Computed properties of Ba3CaMg4P4H4 (I4mm)

This crystal was built from BaMgAsH (P4/nmm; itself a constructed crystal) by replacing As by P, then replacing 25% of the Ba by Ca in an ordered pattern.

Structure relaxed by HSE06 in the program VASP. Relaxed separately: r2SCAN (VASP) and the machine-learned potential PET-OMat-S.

Computing times, on virtual CPUs of a shared AMD EPYC server
Method | k-points | One run
HSE06 (VASP) | 3×3×3 | 5.3 min on 12 CPUs
r2SCAN (VASP) | 4×4×4 | 4.9 min on 2 CPUs
HSE03 (VASP) | 2×2×2 | 2.6 min on 4 CPUs
PET-OMat-S | n/a | under 1 s on 1 CPU
One run is the wall time to compute the 16-atom cell from scratch, at fixed geometry with those k-points, plus any analysis of its bands, orbitals and charges, which differs between methods. Semilocal runs correct the energies, forces and stresses of HSE06 (VASP) for a coarse k-mesh, and a single run's time leaves them out.

The formation energy's elemental references include orthorhombic P. The HSE06 k-mesh is coarse, which can put its gap about 0.05 eV off.

data_Ba3CaMg4P4H4
_symmetry_space_group_name_H-M 'I4mm'
_symmetry_Int_Tables_number 107
_cell_length_a 6.034
_cell_length_b 6.034
_cell_length_c 18.379
_cell_angle_alpha 90
_cell_angle_beta 90
_cell_angle_gamma 90
loop_
_atom_site_label
_atom_site_fract_x
_atom_site_fract_y
_atom_site_fract_z
H1 0.2658 0.2658 0.4948
Mg1 0.2508 0.2508 0.2522
P1 0 0 0.1728
P2 0 0 0.6704
P3 0 0.5 0.3317
Ca1 0 0 0.9299
Ba1 0 0 0.4181
Ba2 0 0.5 0.0787

Property | HSE06 | r2SCAN | PET-OMat-S
Band gap (eV) | 2.15 | 1.85 | n/a
Formation energy (eV/atom) | −0.882 | −0.944 | −0.791
Volume per atom (Å³) | 20.91 | 21.00 | 21.32
Bulk modulus (GPa) | n/a | n/a | 39
Harmonic-mean electron mass (m_e) | n/a | 0.544 | n/a

Local-orbital AM05 in the program SIESTA disagrees on the harmonic-mean electron mass, giving 0.356 m_e. PBEsol in the program VASP disagrees on the harmonic-mean electron mass, giving 0.385 m_e.

At 0 K, PET-OMat-S finds no imaginary vibration in a supercell of 64 atoms. Its HSE06 energy of mixing from BaMgPH and CaMgPH in the P4/nmm structure is +8 meV/atom.